Relaxed structures from a DFT study of these cases:
- Mo(CO)6 adsorbed on a full inhibitor layer of butyltrihydroxysilane (bound by Si(nBu)(OH)3 + NH2* → SiC4H11O3* + NH3; 3.4 per nm²) on amorphous Si3N4 with 4.3 NH2 and 4.3 NH per nm²
- the reaction [C4H11O3Si]* + Mo(CO)6 → [C4H11O3Si]Mo(CO)5* + CO at a full inhibitor layer of butyltrihydroxysilane (bound by Si(nBu)(OH)3 + NH2* → SiC4H11O3* + NH3; 3.4 per nm²) on amorphous Si3N4 with 4.3 NH2 and 4.3 NH per nm²
- the reaction Mo(CO)6 → Mo(CO)5* + CO at a full inhibitor layer of butyltrihydroxysilane (bound by Si(nBu)(OH)3 + NH2* → SiC4H11O3* + NH3; 3.4 per nm²) on amorphous Si3N4 with 4.3 NH2 and 4.3 NH per nm²
- the reaction Mo(CO)6 → MoC6O6(NH2)* (in which the surface's Si-N bond parts, with what it took from the surface in brackets) at a full inhibitor layer of butyltrihydroxysilane (bound by Si(nBu)(OH)3 + NH2* → SiC4H11O3* + NH3; 3.4 per nm²) on amorphous Si3N4 with 4.3 NH2 and 4.3 NH per nm²
- Mo(CO)6 adsorbed on a full inhibitor layer of butyltrihydroxysilane (bound by Si(nBu)(OH)3 + NH2* → SiC4H11O3* + NH3; 3.4 per nm²), less one molecule per cell, on amorphous Si3N4 with 4.3 NH2 and 4.3 NH per nm²
- the reaction [C4H11O3Si]* + Mo(CO)6 → [C4H11O3Si]Mo(CO)5* + CO at a full inhibitor layer of butyltrihydroxysilane (bound by Si(nBu)(OH)3 + NH2* → SiC4H11O3* + NH3; 3.4 per nm²), less one molecule per cell, on amorphous Si3N4 with 4.3 NH2 and 4.3 NH per nm²
- the reaction Mo(CO)6 → Mo(CO)5* + CO at a full inhibitor layer of butyltrihydroxysilane (bound by Si(nBu)(OH)3 + NH2* → SiC4H11O3* + NH3; 3.4 per nm²), less one molecule per cell, on amorphous Si3N4 with 4.3 NH2 and 4.3 NH per nm²
- the reaction Mo(CO)6 → MoC6O6(NH2)* (in which the surface's Si-N bond parts, with what it took from the surface in brackets) at a full inhibitor layer of butyltrihydroxysilane (bound by Si(nBu)(OH)3 + NH2* → SiC4H11O3* + NH3; 3.4 per nm²), less one molecule per cell, on amorphous Si3N4 with 4.3 NH2 and 4.3 NH per nm²

They can include metastable forms and reference structures, such as a clean host or a free molecule. Learned potentials proposed many of the starting structures, and made any amorphous part.

A slab (C18H55MoN43O15Si34), relaxed in r2SCAN+rVV10 with the first 39 atoms held:
166
Lattice="10.7284 0 0 0.5929 10.8538 0 0 0 30" pbc="T T F"
H 2.188 4.547 6
H 5.754 2.33 6.18
H 10.494 4.261 6.169
H 3.997 7.335 6.398
H 6.981 8.052 6.417
H 3.483 2.948 6.589
H 6.258 10.457 6.727
H 5.228 4.859 6.786
Si 1.007 4.577 6.898
H 1.956 8.568 7.009
H 10.335 1.802 7.178
N 3.734 6.919 7.282
Si 5.192 1.868 7.478
N 3.711 2.662 7.536
N 8.811 6.255 7.483
H 2.967 10.382 7.474
N 5.474 0.144 7.553
H 8.732 0.884 7.606
H 11.187 8.916 7.608
N 0.959 6.191 7.706
Si 7.428 7.49 7.714
N 8.138 0.096 7.828
Si 4.791 5.75 7.882
Si 2.231 7.385 7.867
N 10.335 8.554 8.019
N 1.193 3.546 8.275
Si 10.277 6.88 8.401
N 3.258 10.443 8.433
Si 10.619 2.415 8.501
N 6.178 6.616 8.522
Si 6.697 0.455 8.707
N 6.376 2.136 8.839
Si 2.889 3.427 8.774
Si 9.291 9.658 8.783
Si 8.696 4.95 8.914
N 7.897 8.588 8.904
N 9.094 3.269 8.985
N 3.942 4.813 9.137
N 2.371 7.853 9.543
Si 2.265 0.796 9.617
N 0.547 1.147 9.562
Si 3.481 9.262 9.633
N 9.772 5.988 9.786
Si 7.487 3.032 9.855
N 7.272 4.747 9.895
N 3.09 2.266 10
N 4.974 8.626 9.986
Si 6.622 8.933 10.01
Si 6.416 6.205 10.218
N 7.102 10.534 10.338
N 9.653 10.533 10.29
Si 3.928 5.078 10.826
N 3.419 10.56 10.809
Si 10.524 0.279 10.895
Si 1.988 7.061 11.096
N 6.955 7.637 11.134
N 5.008 6.271 11.241
N 2.31 5.335 11.28
Si 10.019 5.761 11.442
N 7.735 2.486 11.5
Si 8.442 10.285 11.475
Si 3.634 2.449 11.635
Si 4.785 7.95 11.63
N 0.969 9.689 11.607
N 4.625 3.797 11.687
N 10.491 4.109 11.731
N 0.402 7.044 11.725
N 4.727 1.267 12.231
N 3.07 7.982 12.151
N 10.449 1.366 12.263
Si 9.415 2.8 12.29
Si 1.393 4.248 12.319
N 9.007 8.82 12.278
Si 4.338 10.715 12.287
Si 10.667 8.551 12.396
Si 6.446 1.669 12.544
N 8.703 6.035 12.511
Si 7.929 7.531 12.537
N 2.185 2.713 12.565
H 4.782 4.116 12.642
N 5.19 9.289 12.67
Si 2.149 9.365 12.826
N 7.279 0.222 12.854
H 6.081 9.435 13.121
Si 1.241 1.413 13.229
H 6.548 4.544 13.347
H 8.639 5.373 13.283
N 2.892 10.852 13.303
H 7.82 0.151 13.71
O 1.199 4.97 13.77
N 9.057 3.331 13.88
H 3.152 6.896 13.866
O 7.027 7.717 13.86
N 0.892 8.742 13.864
O 6.402 2.267 14.1
H 9.867 3.751 14.324
N 6.205 4.46 14.3
H 8.658 2.66 14.527
H 1.033 7.947 14.476
O 0.828 1.804 14.756
O 3.175 6.487 14.756
C 6.208 3.298 14.915
H 6.049 5.307 14.861
Si 2.017 5.364 15.124
O 9.28 0.674 15.308
H 2.336 3.199 15.429
Si 6.841 7.707 15.483
H 1.208 9.762 15.543
O 2.803 4.026 15.614
H 4.753 6.734 15.555
H 10.732 6.544 15.699
O 5.686 6.6 15.82
H 8.736 0.177 15.931
Si 0.053 0.969 15.954
O 8.282 7.131 15.972
H 5.253 9.437 16.018
H 6.85 10.157 16.025
O 3.607 1.12 16.088
C 0.778 6.058 16.311
C 6.296 9.257 16.304
O 1.358 10.397 16.267
C 4.438 1.775 16.526
H 10.982 5.214 16.78
H 8.428 6.842 16.877
H 1.916 7.795 16.963
Mo 5.986 2.969 17.146
H 10.205 2.953 17.201
H 10.241 8.29 17.342
C 7.182 1.377 17.367
C 1.253 7.036 17.395
C 10.694 2.008 17.472
C 7.548 4.192 17.54
C 4.748 4.563 17.53
H 1.955 2.873 17.647
H 3.651 9.775 17.601
O 7.817 0.474 17.724
O 8.429 4.888 17.801
C 6.403 8.981 17.824
O 4.102 5.413 17.945
H 6.116 7.94 18.031
H 9.988 1.505 18.142
H 1.854 6.503 18.137
C 10.819 7.738 18.093
H 7.451 9.075 18.119
C 1.253 2.293 18.254
H 5.126 0.068 18.469
H 1.758 1.349 18.49
H 10.148 6.979 18.515
C 4.049 9.567 18.597
C 5.535 9.872 18.71
H 3.849 8.515 18.824
H 1.161 9.487 18.76
C 5.725 2.632 19.112
C 0.542 8.696 19.186
H 0.477 4.005 19.295
H 3.474 10.169 19.303
C 0.97 3.056 19.544
H 10.418 9.162 19.683
H 5.854 9.739 19.748
H 2.939 3.925 19.801
H 1.131 8.178 19.946
H 0.247 2.488 20.14
O 5.6 2.42 20.234
C 2.225 3.319 20.362
H 2.724 2.384 20.627
H 1.997 3.848 21.288

A slab (C12H55N43O9Si34), relaxed in r2SCAN+rVV10 with the first 39 atoms held:
153
Lattice="10.7284 0 0 0.5929 10.8538 0 0 0 27.5" pbc="T T F"
H 2.188 4.547 6
H 5.754 2.33 6.18
H 10.494 4.261 6.169
H 3.997 7.335 6.398
H 6.981 8.052 6.417
H 3.483 2.948 6.589
H 6.258 10.457 6.727
H 5.228 4.859 6.786
Si 1.007 4.577 6.898
H 1.956 8.568 7.009
H 10.335 1.802 7.178
N 3.734 6.919 7.282
Si 5.192 1.868 7.478
N 3.711 2.662 7.536
N 8.811 6.255 7.483
H 2.967 10.382 7.474
N 5.474 0.144 7.553
H 8.732 0.884 7.605
H 11.187 8.916 7.608
N 0.959 6.191 7.706
Si 7.428 7.49 7.714
N 8.138 0.096 7.828
Si 4.791 5.75 7.882
Si 2.231 7.385 7.867
N 10.335 8.554 8.019
N 1.193 3.546 8.275
Si 10.277 6.88 8.401
N 3.258 10.443 8.433
Si 10.619 2.415 8.501
N 6.178 6.616 8.522
Si 6.697 0.455 8.707
N 6.376 2.136 8.839
Si 2.889 3.427 8.774
Si 9.291 9.658 8.783
Si 8.696 4.95 8.914
N 7.897 8.588 8.904
N 9.094 3.269 8.985
N 3.942 4.813 9.137
N 2.371 7.853 9.543
Si 2.26 0.791 9.621
N 0.54 1.141 9.564
Si 3.481 9.26 9.634
Si 7.492 3.033 9.847
N 9.796 5.968 9.778
N 7.273 4.747 9.888
N 3.088 2.254 9.99
N 4.974 8.632 9.999
Si 6.627 8.932 10.019
Si 6.414 6.2 10.215
N 7.097 10.536 10.345
N 9.641 10.521 10.309
Si 3.93 5.075 10.825
N 3.41 10.551 10.822
Si 10.515 0.272 10.895
Si 1.986 7.057 11.096
N 6.96 7.627 11.126
N 5.005 6.27 11.238
N 2.311 5.332 11.287
Si 10.041 5.743 11.431
N 7.775 2.484 11.476
Si 8.419 10.313 11.506
Si 3.661 2.435 11.616
N 4.649 3.777 11.609
Si 4.778 7.939 11.63
N 0.96 9.683 11.609
N 0.398 7.043 11.725
N 10.514 4.098 11.758
N 4.732 1.252 12.242
N 3.059 7.974 12.16
N 10.462 1.361 12.267
Si 9.416 2.786 12.268
Si 1.42 4.23 12.33
N 8.974 8.829 12.319
Si 4.357 10.703 12.29
Si 10.642 8.547 12.384
N 2.209 2.694 12.543
H 5.053 4.027 12.506
N 8.722 6.017 12.474
Si 7.921 7.497 12.529
Si 6.445 1.757 12.567
N 5.207 9.271 12.665
Si 2.14 9.359 12.827
N 7.299 0.305 12.881
H 8.543 5.277 13.147
Si 1.258 1.415 13.214
H 5.984 9.306 13.308
N 2.9 10.837 13.332
H 7.745 0.117 13.771
O 1.281 4.89 13.824
H 3.352 6.785 13.769
N 6.225 2.769 13.913
N 9.041 3.297 13.888
O 7.05 7.559 13.892
N 0.856 8.762 13.863
H 6.734 3.611 14.136
H 5.367 2.72 14.443
H 8.482 2.661 14.447
H 9.906 3.479 14.39
O 3.526 6.175 14.515
H 0.974 8.013 14.534
O 0.857 1.847 14.74
H 10.73 10.047 14.838
H 5.182 5.643 14.973
Si 2.277 5.251 15.066
H 5.095 0.385 15.171
O 6.105 5.483 15.25
O 10.351 10.814 15.335
H 8.793 5.417 15.397
Si 7.043 6.809 15.365
H 7.589 9.593 15.39
H 2.48 3.098 15.517
O 3.01 3.898 15.622
O 8.547 6.282 15.743
H 0.359 6.54 15.811
Si 0.126 0.989 15.961
C 4.843 0.21 16.222
H 4.674 10.279 16.244
H 2.117 0.02 16.257
C 1.24 6.135 16.326
H 5.45 8.322 16.28
C 7.343 9.395 16.44
H 2.491 7.901 16.467
C 6.496 8.115 16.543
H 4.4 1.125 16.62
H 9.06 2.5 16.615
O 1.336 0.243 16.772
H 8.304 9.232 16.937
H 6.806 0.613 16.991
H 0.824 5.382 17.007
C 6.674 10.646 17.008
C 9.971 2.134 17.106
C 1.916 7.25 17.137
H 11.005 8.638 17.209
H 10.597 3.015 17.287
H 6.481 7.74 17.571
H 2.647 6.811 17.826
C 0.924 8.11 17.92
H 6.409 10.484 18.059
H 9.103 0.507 18.238
C 9.59 1.469 18.437
H 10.1 6.657 18.382
H 1.479 8.89 18.448
H 9.348 4.314 18.747
H 7.705 2.448 18.778
C 10.792 7.324 18.9
H 10.503 1.239 18.995
C 8.662 2.324 19.299
H 10.195 7.996 19.519
C 9.235 3.694 19.639
H 0.68 6.717 19.57
H 10.218 3.604 20.108
H 8.441 1.778 20.221
H 8.585 4.235 20.327

A slab (C18H55MoN43O15Si34), relaxed in r2SCAN+rVV10 with the first 39 atoms held:
166
Lattice="10.7284 0 0 0.5929 10.8538 0 0 0 30" pbc="T T F"
H 2.188 4.547 6
H 5.754 2.33 6.18
H 10.494 4.261 6.169
H 3.997 7.335 6.398
H 6.981 8.052 6.417
H 3.483 2.948 6.589
H 6.258 10.457 6.727
H 5.228 4.859 6.786
Si 1.007 4.577 6.898
H 1.956 8.568 7.009
H 10.335 1.802 7.178
N 3.734 6.919 7.282
Si 5.192 1.868 7.478
N 3.711 2.662 7.536
N 8.811 6.255 7.483
H 2.967 10.382 7.474
N 5.474 0.144 7.553
H 8.732 0.884 7.606
H 11.187 8.916 7.608
N 0.959 6.191 7.706
Si 7.428 7.49 7.714
N 8.138 0.096 7.828
Si 4.791 5.75 7.882
Si 2.231 7.385 7.867
N 10.335 8.554 8.019
N 1.193 3.546 8.275
Si 10.277 6.88 8.401
N 3.258 10.443 8.433
Si 10.619 2.415 8.501
N 6.178 6.616 8.522
Si 6.697 0.455 8.707
N 6.376 2.136 8.839
Si 2.889 3.427 8.774
Si 9.291 9.658 8.783
Si 8.696 4.95 8.914
N 7.897 8.588 8.904
N 9.094 3.269 8.985
N 3.942 4.813 9.137
N 2.371 7.853 9.543
Si 2.259 0.79 9.619
N 0.541 1.132 9.551
Si 3.482 9.261 9.633
Si 7.493 3.033 9.844
N 9.807 5.959 9.775
N 7.272 4.745 9.884
N 3.068 2.26 10.002
N 4.98 8.644 10.004
Si 6.635 8.935 10.027
Si 6.419 6.2 10.217
N 7.102 10.542 10.339
N 9.643 10.525 10.308
Si 3.92 5.08 10.825
N 3.419 10.553 10.82
Si 10.519 0.27 10.885
Si 1.975 7.058 11.099
N 6.965 7.625 11.128
N 5.003 6.272 11.226
N 2.297 5.332 11.288
Si 10.035 5.752 11.432
N 7.779 2.479 11.472
Si 8.422 10.34 11.509
Si 3.658 2.438 11.621
N 4.632 3.781 11.603
Si 4.775 7.937 11.617
N 0.964 9.69 11.62
N 0.387 7.056 11.734
N 10.511 4.113 11.805
N 10.472 1.37 12.24
N 3.064 7.964 12.157
N 4.73 1.262 12.261
Si 9.409 2.779 12.283
N 8.966 8.852 12.324
Si 4.368 10.704 12.287
Si 1.416 4.249 12.362
N 8.688 6.016 12.432
Si 10.637 8.566 12.403
H 5.076 4.009 12.491
Si 7.918 7.514 12.539
Si 6.452 1.778 12.575
N 2.22 2.7 12.601
N 5.256 9.279 12.631
Si 2.153 9.345 12.828
N 7.377 0.377 12.891
Si 1.235 1.386 13.21
H 8.576 5.323 13.161
N 2.907 10.833 13.324
H 5.686 9.15 13.538
H 3.475 6.666 13.652
N 6.199 2.879 13.836
H 7.932 10.721 13.762
N 9.047 3.244 13.927
O 1.344 4.902 13.877
N 0.879 8.739 13.872
O 7.137 7.57 13.962
H 6.8 3.639 14.11
O 3.746 5.918 14.223
H 8.485 2.577 14.448
H 3.104 3.047 14.425
H 9.93 3.326 14.427
H 5.447 2.76 14.498
H 1.003 7.928 14.469
O 0.721 1.771 14.71
H 5.321 5.71 14.86
Si 2.551 5.064 14.971
H 8.822 5.076 15.068
O 3.205 3.562 15.25
O 6.181 5.499 15.276
H 1.002 9.852 15.286
Si 7.287 6.692 15.372
O 8.744 5.953 15.474
O 6.237 0.425 15.847
O 3.741 8.554 15.868
O 1.171 10.332 16.129
Si 0.787 1.072 16.194
H 2.707 2.245 16.324
H 1.808 6.882 16.386
H 6.368 8.617 16.435
H 9.025 8.86 16.35
C 5.339 0.394 16.571
C 2.053 5.827 16.562
C 3.921 9.4 16.628
O 2.335 1.422 16.708
C 7.108 7.882 16.76
H 9.298 1.681 17.04
H 1.141 5.371 16.959
H 4.144 6.051 17.131
C 8.397 8.593 17.211
O 6.934 3.199 17.255
C 10.321 1.737 17.431
H 10.246 3.905 17.409
C 3.197 5.738 17.589
H 6.658 7.369 17.617
H 9.547 6.845 17.702
H 8.135 9.54 17.693
C 6.896 4.201 17.774
Mo 3.801 0.104 17.853
H 3.342 4.692 17.886
H 11.084 8.832 17.99
C 10.603 3.101 18.066
H 10.351 0.966 18.215
H 0.957 3.25 18.172
C 9.206 7.76 18.198
H 2.824 7.631 18.523
C 2.947 6.586 18.829
C 10.389 8.523 18.775
C 4.327 1.744 18.967
H 8.539 7.446 19.009
C 5.593 9.866 18.953
C 2.938 10.453 19.226
H 1.993 6.292 19.278
H 10.051 9.426 19.291
H 8.878 3.16 19.354
C 9.965 3.254 19.444
H 5.029 6.752 19.415
H 10.045 5.421 19.494
H 10.941 7.921 19.499
O 4.644 2.646 19.597
O 6.282 9.246 19.641
C 4.069 6.466 19.85
O 2.212 10.123 20.045
H 10.288 2.416 20.071
C 10.326 4.569 20.117
H 4.165 5.438 20.207
H 0.674 4.627 20.298
H 3.894 7.109 20.714
H 9.822 4.681 21.078

A slab (C17H55MoN43O14Si34), relaxed in r2SCAN+rVV10 with the first 39 atoms held:
164
Lattice="10.7284 0 0 0.5929 10.8538 0 0 0 30" pbc="T T F"
H 2.188 4.547 6
H 5.754 2.33 6.18
H 10.494 4.261 6.169
H 3.997 7.335 6.398
H 6.981 8.052 6.417
H 3.483 2.948 6.589
H 6.258 10.457 6.727
H 5.228 4.859 6.786
Si 1.007 4.577 6.898
H 1.956 8.568 7.009
H 10.335 1.802 7.178
N 3.734 6.919 7.282
Si 5.192 1.868 7.478
N 3.711 2.662 7.536
N 8.811 6.255 7.483
H 2.967 10.382 7.474
N 5.474 0.144 7.553
H 8.732 0.884 7.606
H 11.187 8.916 7.608
N 0.959 6.191 7.706
Si 7.428 7.49 7.714
N 8.138 0.096 7.828
Si 4.791 5.75 7.882
Si 2.231 7.385 7.867
N 10.335 8.554 8.019
N 1.193 3.546 8.275
Si 10.277 6.88 8.401
N 3.258 10.443 8.433
Si 10.619 2.415 8.501
N 6.178 6.616 8.522
Si 6.697 0.455 8.707
N 6.376 2.136 8.839
Si 2.889 3.427 8.774
Si 9.291 9.658 8.783
Si 8.696 4.95 8.914
N 7.897 8.588 8.904
N 9.094 3.269 8.985
N 3.942 4.813 9.137
N 2.371 7.853 9.543
N 0.54 1.13 9.55
Si 2.259 0.79 9.619
Si 3.483 9.261 9.632
Si 7.494 3.032 9.843
N 9.807 5.96 9.776
N 7.272 4.744 9.884
N 3.067 2.26 10.002
N 4.98 8.644 10.006
Si 6.637 8.934 10.028
Si 6.419 6.2 10.216
N 7.101 10.541 10.341
N 9.642 10.521 10.31
Si 3.921 5.082 10.824
N 3.419 10.554 10.819
Si 10.519 0.268 10.884
Si 1.974 7.06 11.1
N 6.97 7.622 11.125
N 5.004 6.274 11.227
N 2.298 5.334 11.288
Si 10.035 5.753 11.433
N 7.781 2.477 11.469
Si 8.42 10.339 11.512
Si 3.658 2.439 11.62
N 4.632 3.782 11.6
Si 4.772 7.938 11.618
N 0.963 9.689 11.623
N 0.386 7.057 11.735
N 10.515 4.113 11.803
N 10.473 1.37 12.236
N 3.063 7.964 12.159
N 4.731 1.264 12.261
Si 9.413 2.78 12.279
N 8.962 8.851 12.334
Si 4.369 10.705 12.286
Si 1.419 4.25 12.361
N 8.692 6.015 12.438
Si 10.634 8.566 12.407
H 5.079 4.007 12.488
Si 7.914 7.509 12.54
Si 6.453 1.782 12.572
N 2.222 2.701 12.601
N 5.259 9.28 12.629
Si 2.153 9.345 12.83
N 7.377 0.381 12.895
Si 1.237 1.386 13.205
H 8.571 5.314 13.16
N 2.909 10.832 13.324
H 5.672 9.144 13.543
H 3.509 6.646 13.687
N 6.2 2.898 13.823
H 7.923 10.72 13.763
N 9.05 3.252 13.919
O 1.349 4.907 13.874
N 0.878 8.74 13.875
O 7.113 7.554 13.953
H 6.818 3.642 14.103
O 3.766 5.895 14.257
H 8.496 2.583 14.446
H 9.932 3.35 14.417
H 5.462 2.77 14.498
H 3.094 3.035 14.474
H 1.002 7.926 14.469
O 0.72 1.773 14.701
H 5.361 5.673 14.943
Si 2.542 5.064 14.985
H 8.871 5.159 15.118
O 3.173 3.559 15.294
H 0.982 9.849 15.285
O 6.227 5.496 15.358
Si 7.294 6.726 15.391
O 8.78 6.044 15.497
O 6.179 0.535 15.91
O 3.706 8.582 15.914
O 1.14 10.336 16.128
Si 0.725 1.08 16.188
H 1.752 6.901 16.342
H 8.971 8.994 16.326
H 2.624 2.269 16.382
H 6.337 8.68 16.357
C 2.001 5.852 16.55
C 5.27 0.466 16.618
C 7.079 7.969 16.73
C 3.874 9.432 16.671
O 2.241 1.454 16.773
H 9.188 1.707 16.869
H 1.078 5.397 16.922
H 10.295 3.919 17.2
H 4.056 6.139 17.204
C 8.344 8.718 17.185
C 10.18 1.758 17.337
C 3.1 5.801 17.624
H 6.613 7.49 17.599
H 9.56 7.022 17.682
H 8.052 9.661 17.657
Mo 3.739 0.144 17.894
H 3.262 4.762 17.936
C 10.433 3.134 17.954
H 10.14 1.007 18.139
H 10.999 9.063 18.05
C 9.165 7.911 18.183
H 0.751 3.201 18.279
H 2.596 7.683 18.515
H 8.495 3.527 18.805
C 2.766 6.651 18.842
C 10.295 8.713 18.808
C 4.274 1.802 18.982
H 8.491 7.554 18.97
C 5.553 9.919 18.981
C 9.531 3.428 19.149
H 9.988 5.546 19.251
H 1.814 6.311 19.265
H 9.902 9.589 19.332
C 2.898 10.483 19.288
H 4.813 6.947 19.491
H 10.85 8.12 19.538
O 4.608 2.717 19.582
O 6.258 9.306 19.659
H 9.549 2.564 19.823
C 9.958 4.676 19.909
C 3.857 6.611 19.901
O 2.19 10.149 20.121
H 10.956 4.545 20.335
H 4 5.596 20.279
H 9.273 4.904 20.727
H 3.617 7.256 20.747
